Relaxed structures from a DFT study of these cases:
- an O vacancy with added S near the interface of amorphous SiO2 on amorphous InGaZnO4
- an O vacancy near the interface of amorphous SiO2 on amorphous InGaZnO4

They can include metastable forms and reference structures, such as a clean host or a free molecule. Learned potentials proposed many of the starting structures, and made any amorphous part.

A periodic cell (Ga20In20O149SSi35Zn20, charge +4), relaxed in r2SCAN:
245
Lattice="11 0 0 0 11 0 0 0 26.3236" pbc="T T T"
Si 9.288 10.085 0.107
O 7.604 9.966 0.185
O 4.699 10.255 0.177
O 6.719 1.892 0.396
O 9.728 0.554 0.512
O 1.558 7.469 0.507
Zn 8.818 2.166 0.61
O 4.647 3.752 0.564
Zn 0.454 5.798 0.553
Ga 6.268 0.161 0.719
O 2.17 2.498 0.728
O 2.025 10.382 0.807
In 5.41 5.795 0.888
O 9.539 6.021 0.979
O 6.608 7.493 1.174
O 9.993 9.049 1.175
Ga 0.95 8.767 1.832
Zn 3.036 3.876 1.94
In 8.602 7.578 1.864
In 1.888 1.006 2.174
O 9.073 3.226 2.203
O 1.094 4.743 2.168
O 6.082 10.836 2.506
Zn 4.632 9.416 2.577
O 4.332 5.428 2.672
Ga 10.736 3.627 2.844
O 2.782 8.478 2.803
O 0.039 7.505 3.056
O 6.052 2.886 3.192
O 0.755 10.253 3.156
O 0.48 2.033 3.341
O 3.521 10.969 3.285
Zn 7.888 2.493 3.497
O 3.18 2.585 3.464
Zn 3.731 7.021 3.708
O 8.207 8.607 3.653
Ga 5.591 4.561 3.771
Zn 0.881 5.932 3.829
Zn 7.43 10.335 3.849
O 7.055 5.682 3.895
In 5.034 1.252 3.975
Ga 2.296 9.842 4.109
O 5.2 8.272 4.218
O 8.586 0.857 4.283
O 10.425 4.547 4.484
In 10.689 0.625 4.673
In 10.038 8.213 4.734
Zn 6.899 7.472 4.832
O 2.464 6.185 4.938
Ga 2.592 2.251 5.179
In 8.473 4.976 5.31
O 6.195 10.952 5.271
O 1.789 0.607 5.423
O 4.835 4.648 5.458
O 7.346 3.206 5.624
O 2.738 9.058 5.683
O 8.633 7.002 5.775
O 10.621 9.856 5.769
O 4.3 1.937 5.941
Zn 5.053 9.383 5.909
O 0.257 7.042 6.095
O 1.898 3.597 6.315
Zn 10.891 3.675 6.288
Ga 3.206 5.006 6.262
In 7.946 1.264 6.394
O 10.146 1.871 6.356
Ga 1.984 7.553 6.451
Ga 5.683 3.539 6.723
O 6.262 8.004 6.85
O 9.484 4.814 7.248
In 2.057 10.519 7.24
O 3.261 6.5 7.381
Ga 10.1 6.629 7.496
O 8.187 10.518 7.513
Zn 10.05 9.831 7.609
O 4.314 10.183 7.55
Ga 4.563 1.006 7.672
O 6.18 1.9 7.657
O 6.525 4.93 7.791
O 4.018 3.971 7.899
Ga 7.553 8.816 7.904
Zn 5.349 6.645 7.977
O 1.644 8.635 8.141
O 2.79 1.291 8.277
O 9.263 8.1 8.254
Zn 10.393 1.685 8.37
Ga 2.428 3.095 8.427
O 8.528 2.275 8.508
O 0.339 10.995 8.461
Ga 7.986 4.077 8.615
O 0.517 6.142 8.735
O 0.598 3.24 8.833
In 2.401 7.028 9.367
Ga 6.868 1.53 9.457
O 4.495 7.626 9.488
O 6.923 9.064 9.635
O 5.095 0.727 9.682
Ga 10.855 4.72 9.655
In 4.843 9.627 9.733
Zn 4.949 4.208 9.802
O 9.022 5.053 9.82
Zn 0.937 9.639 9.916
O 6.704 3.317 10.097
O 3.182 3.112 10.244
O 3.525 5.633 10.59
O 2.839 10.119 10.614
In 3.08 1.142 10.767
O 6.344 5.962 10.774
O 7.637 0.733 10.94
In 8.398 9.725 10.943
O 10.389 10.363 10.86
Ga 8.11 6.191 10.958
O 1.444 8.041 11.047
O 0.503 5.029 11.391
Ga 4.827 6.753 11.384
O 9.792 2.45 11.457
Zn 2.443 4.342 11.517
O 9.14 7.592 11.499
Ga 10.634 0.853 11.923
In 7.785 2.62 11.983
O 1.3 1.69 12.067
O 4.767 8.526 12.055
In 0.16 6.994 12.286
Zn 10.937 3.585 12.542
O 3.706 0.851 12.741
In 2.733 9.044 12.67
O 5.842 2.68 12.824
O 7.537 9.504 12.861
S 8.191 5.106 13.009
O 4.451 5.722 13.162
O 2.056 6.931 13.435
O 9.908 10.944 13.43
Si 5.012 1.413 13.512
O 2.328 4.219 13.45
Zn 8.472 7.946 13.542
Ga 5.748 9.187 13.583
O 9.782 5.373 13.665
O 5.958 0.148 13.821
O 10.373 8.271 13.774
O 1.332 10.105 13.753
Si 2.969 5.687 13.91
Zn 7.927 0.145 13.954
In 2.079 1.995 14.068
O 8.312 2.036 14.08
O 10.922 2.724 14.221
Si 10.82 9.793 14.199
In 5.284 4.092 14.429
O 6.682 7.711 14.408
O 4.061 9.201 14.508
O 4.304 2.275 14.713
Si 9.546 2.493 15.055
Si 9.62 5.372 15.406
O 3.389 5.558 15.484
O 6.368 5.233 15.586
O 9.068 3.91 15.718
O 8.598 6.587 15.671
Si 6.943 6.705 15.68
O 10.335 9.922 15.748
O 1.887 2.003 16.059
O 0.052 5.627 16.06
Si 3.994 9.648 16.095
O 9.819 1.449 16.241
O 5.372 10.448 16.341
O 2.718 10.556 16.445
O 7.88 10.772 16.421
Si 9.498 10.935 16.696
O 4.419 3.727 16.954
O 6.482 7.418 17.031
Si 3.527 5.075 17.056
O 4.033 8.383 17.082
Si 6.49 0.141 17.25
Si 2.38 0.976 17.186
O 6.223 1.747 17.288
O 2.037 4.835 17.616
Si 0.551 5.479 17.619
Si 4.921 2.51 17.921
Si 5.116 7.498 17.901
O 3.706 1.454 18
O 4.365 6.07 18.005
O 0.603 6.975 18.223
O 9.848 10.707 18.237
O 1.215 0.81 18.279
O 10.515 4.555 18.449
O 6.481 10.562 18.755
Si 10.837 0.68 19.098
O 10.027 2.072 19.249
O 5.644 8.108 19.305
O 5.33 3.123 19.356
O 2.602 8.101 19.59
Si 10.299 3.581 19.739
Si 1.152 7.38 19.689
Si 5.83 9.622 19.907
O 4.306 10.001 20.32
O 3.106 4.005 20.397
O 0.152 8.405 20.438
O 0.17 0.046 20.529
O 1.323 6.021 20.538
O 0.635 3.513 20.629
Si 4.688 3.865 20.639
O 9.095 4.128 20.699
O 5.238 5.38 20.834
Si 3.31 8.843 20.858
Si 1.756 4.564 21.063
Si 0.571 9.707 21.328
O 6.685 9.739 21.263
O 4.042 7.686 21.746
O 2.146 9.591 21.688
O 4.967 3.013 21.98
Si 4.989 6.412 22.057
Si 8.812 3.952 22.282
O 6.457 6.946 22.434
O 7.538 3.011 22.535
O 1.901 4.68 22.666
O 10.815 9.753 22.733
Si 6.721 10.361 22.776
O 6.046 0.826 22.851
O 8.876 8.013 22.874
Si 6.092 2.424 22.97
O 10.151 3.399 23.004
O 8.519 5.379 23.078
O 8.306 10.583 23.096
Si 7.824 6.862 23.237
O 4.348 5.553 23.305
Si 9.41 9.455 23.412
Si 2.908 5.027 23.866
O 6.042 9.391 23.862
O 5.756 2.881 24.499
Si 10.58 3.397 24.564
O 2.337 6.298 24.721
O 0.742 2.314 24.83
O 2.969 3.666 24.772
O 7.546 6.917 24.853
O 9.679 9.453 25.003
O 2.834 9.057 25.07
O 2.995 0.886 25.164
O 10.891 4.899 25.168
O 9.155 3.139 25.349
Si 2.256 2.344 25.424
In 8.702 5.256 25.59
In 6.162 8.436 25.628
Si 2.749 7.537 25.679
Si 3.12 10.432 25.912
Si 5.943 3.206 26.065
O 4.306 7.251 26.155
O 6.891 4.531 26.313

A periodic cell (Ga20In20O149SSi35Zn20, charge +4), relaxed in r2SCAN:
245
Lattice="11 0 0 0 11 0 0 0 26.3236" pbc="T T T"
Si 9.34 10.024 0.186
O 4.73 10.19 0.155
O 6.743 1.808 0.333
O 7.647 9.868 0.277
Zn 8.871 2.079 0.482
O 1.58 7.394 0.481
O 9.785 0.478 0.605
O 4.673 3.638 0.562
Zn 0.437 5.745 0.61
Ga 6.297 0.087 0.727
O 2.167 2.394 0.753
O 2.064 10.29 0.802
In 5.383 5.707 0.853
O 9.514 5.971 1.009
O 6.489 7.467 1.191
O 10.03 8.951 1.228
In 8.503 7.552 1.737
Ga 0.994 8.663 1.81
Zn 3.059 3.761 1.94
O 9.154 3.132 2.114
In 1.913 0.883 2.183
O 1.134 4.623 2.174
O 6.096 10.759 2.519
Zn 4.692 9.303 2.594
O 4.351 5.305 2.663
Ga 10.79 3.476 2.813
O 2.872 8.369 2.78
O 0.219 7.356 3.03
Zn 7.944 2.249 3.248
O 6.113 2.731 3.203
O 0.809 10.132 3.153
O 3.538 10.88 3.321
O 0.568 1.926 3.429
O 3.247 2.515 3.509
O 8.215 8.44 3.619
Zn 3.811 6.917 3.703
Ga 5.581 4.393 3.751
Zn 0.981 5.772 3.839
Zn 7.455 10.183 3.823
O 7.03 5.538 3.863
In 5.06 1.139 4.019
Ga 2.348 9.687 4.093
O 8.618 0.716 4.203
O 5.241 8.185 4.271
O 10.465 4.374 4.472
In 10.072 8.02 4.583
In 10.689 0.459 4.658
Zn 6.925 7.322 4.784
O 2.568 6.045 4.958
In 8.47 4.749 5.133
Ga 2.565 2.091 5.166
O 6.262 10.854 5.319
O 1.746 0.476 5.492
O 4.857 4.471 5.462
O 7.322 3.068 5.707
O 8.736 6.79 5.738
O 2.805 8.942 5.683
O 10.619 9.634 5.663
O 4.254 1.749 5.975
O 0.351 6.86 5.996
Zn 5.119 9.288 5.951
Zn 10.848 3.41 6.24
In 7.876 1.082 6.313
Ga 3.239 4.836 6.271
O 10.039 1.652 6.382
O 1.873 3.442 6.36
Ga 2.062 7.408 6.41
Ga 5.753 3.464 6.766
O 6.328 7.928 6.942
O 9.418 4.576 7.12
Ga 10.043 6.348 7.156
In 2.112 10.348 7.263
O 3.299 6.327 7.435
Zn 10.135 9.62 7.479
O 8.321 10.359 7.499
O 4.337 10.091 7.638
Ga 4.559 0.931 7.695
O 6.178 1.824 7.736
O 6.504 4.901 7.822
O 3.989 3.8 7.889
Zn 5.317 6.595 7.958
Ga 7.568 8.759 7.986
O 1.664 8.406 8.054
O 9.296 7.792 8.32
O 2.782 1.155 8.381
Zn 10.26 1.435 8.369
Ga 2.344 2.959 8.372
O 0.354 10.787 8.382
Ga 8.069 4.139 8.544
O 8.481 2.295 8.733
O 0.34 5.881 8.772
O 0.535 2.957 8.854
In 2.288 6.879 9.344
O 4.519 7.63 9.548
Ga 6.781 1.714 9.598
Zn 4.738 4.161 9.745
O 6.983 9.203 9.684
O 5.068 0.723 9.77
O 9.116 5.072 9.77
Ga 9.996 6.84 9.81
In 4.86 9.637 9.804
Ga 10.761 4.201 9.944
Zn 0.715 9.721 10.008
O 3.056 3.112 10.247
O 6.523 3.506 10.168
O 3.569 5.667 10.633
O 0.483 7.822 10.615
In 2.978 1.093 10.683
O 2.554 9.988 10.72
O 10.194 10.816 10.708
In 8.258 10.162 10.959
O 6.612 6.362 11.078
O 7.54 1.12 11.24
O 9.85 2.943 11.397
O 0.677 5.047 11.41
Ga 4.83 6.976 11.38
O 9.018 7.058 11.469
Zn 2.528 4.325 11.653
Ga 10.572 1.252 11.825
In 7.671 3.23 11.977
O 4.843 8.857 11.99
O 1.355 1.69 12.092
S 7.784 6.17 12.096
O 3.868 0.573 12.506
In 0.268 7.019 12.545
Zn 10.82 4.011 12.807
In 2.894 9.53 12.817
O 7.616 9.599 12.848
O 5.66 2.787 12.898
O 4.605 6.398 13.147
O 9.896 0.296 13.329
Si 4.921 1.399 13.425
O 2.172 7.363 13.36
O 10.338 8.63 13.514
Zn 7.89 0.541 13.552
O 2.803 4.623 13.553
Ga 5.798 9.364 13.599
O 10.192 5.658 13.709
Zn 8.454 8.12 13.815
O 6.006 0.285 13.883
O 8.307 2.426 13.896
Si 3.2 6.199 13.904
O 1.3 10.449 13.893
Si 10.721 10.099 14.107
In 1.801 1.65 14.216
O 10.934 2.791 14.219
In 4.857 4.025 14.51
O 3.942 2.077 14.558
O 6.572 8.01 14.612
O 4.076 9.425 14.575
O 6.425 5.236 14.882
Si 9.496 2.706 15.002
Si 9.714 5.605 15.275
O 8.524 6.721 15.397
O 3.486 6.051 15.525
Si 6.839 6.654 15.491
O 9.149 4.152 15.634
O 10.148 10.1 15.614
O 9.599 1.615 16.158
O 1.619 1.893 16.188
O 10.969 5.96 16.186
Si 4.039 9.774 16.194
O 5.34 10.665 16.432
O 7.832 10.854 16.635
Si 9.428 0.097 16.684
O 4.42 3.963 16.745
O 2.728 10.579 16.652
Si 3.481 5.328 17.017
O 6.424 6.925 17.012
O 4.219 8.433 17.044
O 6.22 1.957 17.236
Si 6.459 0.337 17.349
Si 2.346 1.037 17.32
O 1.999 4.925 17.462
Si 0.522 5.596 17.665
Si 4.918 2.744 17.818
O 3.701 1.716 17.917
Si 5.193 7.481 17.913
O 4.231 6.182 18.148
O 10.029 10.811 18.13
O 0.654 7.03 18.373
O 10.538 4.597 18.456
O 1.38 0.875 18.59
O 6.391 10.823 18.875
Si 10.887 0.728 19.169
O 10.033 2.106 19.243
O 5.332 3.432 19.202
O 5.83 8.226 19.194
Si 10.32 3.612 19.737
O 2.641 8.111 19.72
Si 1.194 7.394 19.843
Si 5.878 9.699 19.932
O 3.133 4.042 20.393
O 4.351 9.994 20.373
O 0.028 0.037 20.606
O 0.673 3.503 20.593
Si 4.724 3.991 20.596
O 0.187 8.411 20.582
O 9.137 4.179 20.706
O 1.346 6.025 20.673
O 5.219 5.512 20.852
Si 3.33 8.898 20.967
Si 1.779 4.535 21.097
O 6.754 9.731 21.277
Si 0.569 9.755 21.419
O 2.164 9.714 21.727
O 5.097 3.053 21.853
O 4.059 7.758 21.885
Si 4.985 6.454 22.146
Si 8.871 3.978 22.293
O 7.617 3.011 22.535
O 6.457 6.948 22.555
O 1.928 4.534 22.696
O 6.09 0.84 22.779
O 10.86 9.769 22.846
Si 6.77 10.372 22.79
Si 6.153 2.436 22.911
O 8.889 8.029 22.916
O 10.233 3.442 22.979
O 8.552 5.391 23.104
O 8.344 10.597 23.149
O 4.343 5.504 23.323
Si 7.859 6.867 23.304
Si 9.435 9.46 23.483
Si 2.906 4.963 23.89
O 6.064 9.439 23.89
O 5.765 2.866 24.441
Si 10.608 3.375 24.556
O 2.303 6.268 24.656
O 0.75 2.264 24.832
O 2.973 3.628 24.834
O 7.597 6.909 24.922
O 2.855 9.002 25.046
O 9.697 9.408 25.068
O 3.006 0.83 25.167
O 9.14 3.084 25.243
O 10.919 4.84 25.227
Si 2.257 2.281 25.443
In 8.73 5.181 25.61
Si 2.745 7.474 25.635
In 6.125 8.401 25.61
Si 3.147 10.368 25.899
Si 5.96 3.133 26.023
O 4.302 7.151 26.08
O 6.889 4.473 26.285

A periodic cell (Ga20In20O149SSi35Zn20, charge +3, net moment 1 μB), relaxed in r2SCAN:
245
Lattice="11 0 0 0 11 0 0 0 26.3236" pbc="T T T"
O 4.729 10.212 0.135
O 7.637 9.885 0.245
Si 9.332 10.032 0.157
O 6.742 1.828 0.359
O 9.778 0.493 0.544
Zn 8.868 2.1 0.517
O 1.566 7.412 0.478
O 4.661 3.656 0.565
Zn 0.425 5.759 0.615
Ga 6.295 0.102 0.722
O 2.166 2.421 0.751
O 2.064 10.32 0.806
In 5.376 5.724 0.858
O 9.503 5.995 0.989
O 6.495 7.476 1.182
O 10.02 8.975 1.215
In 8.508 7.568 1.75
Ga 0.99 8.677 1.823
Zn 3.039 3.792 1.954
O 9.134 3.17 2.129
In 1.911 0.911 2.192
O 1.117 4.653 2.186
O 6.09 10.776 2.507
Zn 4.685 9.32 2.603
O 4.335 5.329 2.659
Ga 10.775 3.507 2.831
O 2.844 8.392 2.78
O 0.181 7.371 3.019
O 6.088 2.766 3.191
O 0.795 10.147 3.164
Zn 7.924 2.307 3.285
O 3.538 10.894 3.314
O 0.53 1.934 3.393
O 3.214 2.522 3.504
O 8.205 8.481 3.608
Zn 3.787 6.94 3.705
Ga 5.578 4.433 3.751
Zn 7.454 10.223 3.819
O 7.031 5.569 3.85
Zn 0.951 5.806 3.874
In 5.055 1.162 4.009
Ga 2.339 9.72 4.102
O 8.613 0.758 4.205
O 5.228 8.203 4.241
O 10.463 4.395 4.494
In 10.066 8.079 4.582
In 10.688 0.503 4.677
Zn 6.917 7.355 4.786
O 2.558 6.077 4.961
Ga 2.583 2.125 5.191
In 8.469 4.792 5.151
O 6.252 10.875 5.296
O 1.761 0.503 5.479
O 4.849 4.521 5.454
O 7.32 3.106 5.677
O 8.739 6.82 5.696
O 2.808 8.969 5.685
O 10.565 9.686 5.686
Zn 5.088 9.316 5.925
O 4.287 1.801 5.965
O 0.349 6.904 5.98
In 7.879 1.119 6.307
Zn 10.833 3.467 6.306
Ga 3.23 4.88 6.277
O 10.047 1.696 6.388
O 1.868 3.48 6.355
Ga 2.045 7.455 6.447
Ga 5.73 3.476 6.745
O 6.282 7.95 6.898
O 9.399 4.643 7.16
Ga 10.041 6.424 7.161
In 2.134 10.401 7.28
O 3.24 6.349 7.463
Zn 10.095 9.674 7.518
O 8.273 10.421 7.515
O 4.359 10.124 7.625
Ga 4.59 0.959 7.709
O 6.219 1.839 7.704
O 6.481 4.92 7.819
O 3.996 3.828 7.865
Zn 5.279 6.624 7.956
Ga 7.483 8.824 7.966
O 1.669 8.477 8.063
O 9.155 7.844 8.216
O 2.806 1.22 8.328
Zn 10.305 1.465 8.388
Ga 2.335 3.003 8.371
O 0.365 10.817 8.379
Ga 8.015 4.121 8.566
O 8.533 2.302 8.729
O 0.51 3.101 8.829
O 0.191 6.19 8.841
In 2.288 6.991 9.421
Ga 6.871 1.605 9.579
O 4.558 7.594 9.562
Zn 4.78 4.13 9.713
O 6.985 9.179 9.712
O 5.141 0.737 9.754
O 9.011 5.077 9.849
Ga 9.679 6.852 9.753
In 4.853 9.623 9.815
Zn 0.884 9.792 10.048
O 6.578 3.436 10.098
Ga 10.643 4.161 10.07
O 3.077 3.146 10.211
O 3.542 5.622 10.596
O 2.812 10.168 10.553
In 3.094 1.179 10.731
O 10.348 10.842 10.736
In 8.503 9.875 10.994
O 1.461 8.136 11.068
O 7.674 0.958 11.188
O 9.563 7.904 11.185
O 0.588 5.152 11.331
O 9.863 2.968 11.442
S 6.945 6.269 11.367
Ga 4.714 6.828 11.472
Zn 2.416 4.348 11.566
Ga 10.609 1.28 11.878
In 7.72 3.053 11.93
O 1.385 1.801 12.05
O 4.727 8.661 12.065
O 7.174 5.133 12.396
In 0.212 7.156 12.428
O 3.773 0.608 12.63
In 2.751 9.314 12.691
O 5.712 2.693 12.768
O 7.562 9.532 12.848
Zn 0.081 4.151 12.983
O 4.34 5.836 13.185
O 9.871 0.25 13.312
Zn 7.851 0.466 13.432
Si 4.93 1.398 13.441
O 2.143 4.509 13.501
O 2.084 7.243 13.549
O 10.158 5.768 13.648
Ga 5.73 9.303 13.603
O 10.369 8.633 13.707
O 1.323 10.475 13.786
O 5.97 0.234 13.879
O 8.23 2.347 13.903
Zn 8.499 8.219 13.928
Si 2.885 5.908 13.971
In 1.906 1.718 14.125
O 10.867 2.68 14.148
Si 10.768 10.143 14.14
In 5.123 4.105 14.336
O 4.06 2.267 14.538
O 6.556 7.836 14.461
O 4.018 9.354 14.529
Si 9.447 2.684 14.956
Si 9.732 5.634 15.215
O 6.466 5.199 15.265
O 9.138 4.176 15.499
O 3.359 5.724 15.525
O 8.569 6.774 15.459
Si 6.89 6.687 15.58
O 10.293 10.246 15.677
O 1.718 1.909 16.102
O 0.017 5.854 16.145
Si 3.97 9.685 16.143
O 9.515 1.69 16.211
O 5.323 10.502 16.416
O 7.827 10.783 16.546
O 2.684 10.535 16.591
Si 9.401 0.149 16.687
O 4.403 3.809 16.843
O 6.464 7.186 17.036
O 4.076 8.345 17.02
Si 3.47 5.138 17.056
O 6.197 1.825 17.243
Si 6.448 0.213 17.298
Si 2.333 0.997 17.259
O 1.984 4.841 17.594
Si 0.514 5.545 17.656
Si 4.903 2.606 17.857
Si 5.117 7.47 17.897
O 3.689 1.562 17.962
O 4.287 6.085 18.075
O 9.889 10.845 18.176
O 0.633 7.005 18.326
O 1.279 0.872 18.465
O 10.476 4.604 18.459
O 6.414 10.698 18.828
Si 10.836 0.733 19.153
O 5.672 8.173 19.244
O 10.003 2.117 19.289
O 5.331 3.254 19.269
Si 10.283 3.63 19.748
O 2.627 8.136 19.659
Si 1.19 7.395 19.782
Si 5.837 9.659 19.927
O 3.119 3.989 20.396
O 4.327 10.019 20.394
O 0.172 8.401 20.527
O 0.061 0.035 20.578
O 0.641 3.542 20.598
Si 4.709 3.909 20.609
O 1.39 6.041 20.63
O 9.102 4.188 20.726
O 5.21 5.437 20.833
Si 3.317 8.883 20.932
Si 1.778 4.547 21.079
O 6.727 9.707 21.265
Si 0.557 9.732 21.384
O 2.144 9.662 21.721
O 4.045 7.718 21.82
O 5.049 3.023 21.912
Si 4.977 6.421 22.098
Si 8.844 3.963 22.308
O 7.591 2.989 22.544
O 6.453 6.922 22.489
O 1.916 4.572 22.681
O 6.073 0.814 22.799
O 10.83 9.745 22.803
Si 6.745 10.342 22.778
Si 6.132 2.409 22.938
O 8.875 8 22.902
O 10.209 3.431 22.989
O 8.522 5.37 23.127
O 8.32 10.566 23.135
O 4.339 5.511 23.31
Si 7.826 6.853 23.287
Si 9.417 9.435 23.462
Si 2.898 4.984 23.877
O 6.039 9.393 23.863
O 5.76 2.845 24.468
Si 10.596 3.385 24.566
O 2.303 6.29 24.649
O 0.744 2.28 24.835
O 2.963 3.649 24.821
O 7.549 6.907 24.9
O 9.689 9.39 25.046
O 2.843 9.023 25.05
O 3 0.852 25.163
O 10.913 4.854 25.221
O 9.134 3.098 25.264
Si 2.252 2.304 25.444
In 8.715 5.197 25.6
Si 2.734 7.494 25.637
In 6.112 8.412 25.613
Si 3.14 10.391 25.899
Si 5.954 3.144 26.043
O 4.288 7.17 26.091
O 6.879 4.487 26.289

A periodic cell (Ga20In20O149SSi35Zn20, charge +3, net moment 1 μB), relaxed in r2SCAN:
245
Lattice="11 0 0 0 11 0 0 0 26.3236" pbc="T T T"
Si 9.344 10.041 0.144
O 4.761 10.233 0.103
O 7.651 9.908 0.248
O 6.76 1.845 0.369
O 9.805 0.502 0.509
Zn 8.887 2.106 0.511
O 1.589 7.432 0.494
O 4.677 3.673 0.553
Zn 0.45 5.772 0.597
Ga 6.308 0.119 0.73
O 2.178 2.449 0.74
O 2.102 10.351 0.812
In 5.405 5.738 0.859
O 9.532 6.001 0.985
O 6.554 7.468 1.166
O 10.039 8.988 1.201
In 8.554 7.571 1.779
Ga 0.998 8.695 1.847
Zn 3.058 3.816 1.948
O 9.15 3.176 2.121
In 1.921 0.941 2.189
O 1.127 4.676 2.181
O 6.087 10.795 2.512
Zn 4.664 9.361 2.639
O 4.354 5.356 2.663
Ga 10.783 3.533 2.83
O 2.819 8.43 2.81
O 0.151 7.399 3.041
O 6.096 2.802 3.201
O 0.785 10.183 3.162
Zn 7.93 2.341 3.287
O 3.535 10.921 3.338
O 0.547 1.967 3.407
O 3.218 2.542 3.486
O 8.214 8.512 3.621
Zn 3.772 6.966 3.704
Ga 5.601 4.472 3.766
Zn 7.449 10.251 3.84
O 7.06 5.6 3.852
Zn 0.943 5.828 3.862
In 5.06 1.196 4.017
Ga 2.315 9.776 4.141
O 8.611 0.793 4.22
O 5.217 8.227 4.249
O 10.462 4.429 4.489
In 10.059 8.104 4.624
In 10.684 0.533 4.682
Zn 6.907 7.382 4.783
O 2.537 6.114 4.958
Ga 2.568 2.146 5.171
In 8.483 4.83 5.185
O 6.246 10.905 5.302
O 1.76 0.512 5.476
O 4.879 4.592 5.476
O 7.323 3.159 5.689
O 8.71 6.862 5.73
O 2.771 8.988 5.709
O 10.582 9.716 5.714
O 4.268 1.842 5.945
Zn 5.072 9.341 5.933
O 0.314 6.911 6.037
In 7.891 1.176 6.327
O 1.892 3.521 6.324
Zn 10.856 3.511 6.305
Ga 3.236 4.92 6.262
O 10.073 1.735 6.393
Ga 2.012 7.478 6.462
Ga 5.751 3.542 6.778
O 6.244 7.959 6.918
O 9.428 4.678 7.202
Ga 9.987 6.477 7.214
In 2.093 10.422 7.316
O 3.211 6.375 7.466
Zn 10.066 9.754 7.539
O 8.24 10.425 7.478
O 4.327 10.155 7.604
Ga 4.554 0.991 7.673
O 6.194 1.867 7.673
O 4.032 3.881 7.879
O 6.503 4.926 7.916
Zn 5.259 6.646 8
Ga 7.448 8.848 7.97
O 1.594 8.499 8.084
O 2.768 1.263 8.283
O 9.09 7.836 8.263
Zn 10.32 1.536 8.416
Ga 2.396 3.054 8.361
O 0.332 10.862 8.431
O 8.504 2.268 8.658
Ga 8.021 4.089 8.676
O 0.567 3.187 8.775
O 0.165 6.26 8.951
In 2.303 7.064 9.436
Ga 6.828 1.595 9.51
O 4.464 7.683 9.54
O 5.061 0.796 9.687
O 6.977 9.202 9.72
Zn 4.828 4.183 9.773
Ga 10.909 4.567 9.767
In 4.849 9.703 9.818
O 9.099 5.006 9.886
Ga 9.366 6.899 9.875
Zn 0.8 9.756 10.117
O 3.086 3.166 10.227
O 6.603 3.387 10.192
O 2.729 10.206 10.472
O 3.506 5.64 10.583
In 3.019 1.201 10.702
O 10.313 10.846 10.802
O 6.235 6.076 11.01
O 7.51 0.832 11.069
In 8.452 9.927 11.085
O 1.606 8.113 11.211
O 9.824 8.088 11.153
O 0.646 5.05 11.418
Ga 4.601 6.957 11.407
S 7.559 6.772 11.491
O 9.625 2.798 11.61
Zn 2.484 4.335 11.663
Ga 10.55 1.225 11.979
O 4.801 8.826 11.951
O 1.333 1.779 12.114
In 7.565 2.696 12.06
O 3.783 0.522 12.538
In 0.257 7.113 12.492
In 2.78 9.395 12.642
Zn 10.643 4.017 12.743
O 5.596 2.651 12.897
O 7.614 9.546 12.978
O 4.391 6.46 13.179
O 9.875 0.184 13.455
Si 4.863 1.275 13.469
O 2.825 4.469 13.577
O 10.052 5.689 13.6
Ga 5.724 9.254 13.573
O 1.909 7.141 13.776
O 10.349 8.544 13.807
O 1.321 10.416 13.835
O 5.944 0.163 13.893
Zn 8.46 8.077 13.901
Zn 7.891 0.255 14.039
Si 3.068 6.077 14.009
O 8.188 2.192 14.088
In 1.791 1.655 14.188
O 10.853 2.764 14.201
Si 10.782 10.043 14.223
In 4.799 3.922 14.545
O 3.988 9.325 14.5
O 3.949 1.974 14.64
O 6.489 7.886 14.577
O 6.382 5.125 14.805
Si 9.452 2.65 15.037
Si 9.659 5.567 15.183
Si 6.767 6.537 15.443
O 8.453 6.659 15.395
O 9.063 4.128 15.553
O 3.534 5.824 15.581
O 10.359 10.186 15.783
O 10.925 5.854 16.118
Si 3.986 9.627 16.117
O 1.623 1.816 16.17
O 9.635 1.672 16.299
O 5.341 10.455 16.388
O 7.852 10.857 16.399
O 2.713 10.464 16.626
Si 9.452 0.129 16.731
O 4.375 3.807 16.84
O 6.342 6.766 16.972
O 4.153 8.282 16.977
Si 3.447 5.172 17.084
Si 6.459 0.199 17.237
O 6.147 1.803 17.211
Si 2.298 0.905 17.291
O 1.935 4.83 17.485
Si 0.466 5.54 17.608
Si 4.862 2.569 17.863
Si 5.132 7.36 17.873
O 3.637 1.55 17.976
O 4.18 6.07 18.196
O 0.622 6.991 18.289
O 9.792 10.815 18.255
O 10.468 4.587 18.446
O 1.255 0.708 18.502
O 6.524 10.653 18.752
O 5.801 8.125 19.134
Si 10.807 0.683 19.201
O 10.037 2.102 19.295
O 5.314 3.228 19.255
O 2.635 8.137 19.582
Si 10.296 3.622 19.744
Si 1.205 7.39 19.733
Si 5.914 9.609 19.843
O 4.387 9.97 20.251
O 3.131 3.976 20.413
O 0.204 8.398 20.497
O 0.014 0.018 20.643
O 0.655 3.554 20.593
Si 4.721 3.886 20.613
O 1.425 6.044 20.584
O 9.109 4.172 20.716
O 5.249 5.405 20.821
Si 3.353 8.878 20.84
Si 1.79 4.559 21.076
O 6.756 9.683 21.209
Si 0.594 9.708 21.386
O 2.2 9.681 21.639
O 4.083 7.713 21.728
O 5.07 2.99 21.905
Si 5.002 6.418 22.062
Si 8.857 3.954 22.302
O 7.61 2.975 22.539
O 6.474 6.919 22.457
O 1.91 4.618 22.678
Si 6.81 10.319 22.727
O 6.125 0.787 22.771
O 10.917 9.655 22.83
Si 6.158 2.382 22.934
O 8.908 7.976 22.879
O 10.226 3.431 22.98
O 8.397 10.546 23.034
O 8.528 5.361 23.111
O 4.342 5.533 23.278
Si 7.841 6.847 23.268
Si 9.463 9.406 23.437
O 6.137 9.367 23.829
Si 2.908 5.01 23.871
O 5.776 2.813 24.462
Si 10.614 3.399 24.558
O 2.333 6.31 24.665
O 0.765 2.297 24.823
O 2.982 3.666 24.8
O 7.564 6.905 24.879
O 9.671 9.388 25.03
O 2.859 9.042 25.055
O 3.02 0.874 25.154
O 10.932 4.873 25.203
O 9.155 3.115 25.262
Si 2.272 2.325 25.434
In 8.732 5.213 25.599
In 6.157 8.429 25.613
Si 2.76 7.517 25.654
Si 3.165 10.415 25.896
Si 5.969 3.15 26.034
O 4.316 7.199 26.105
O 6.891 4.496 26.26
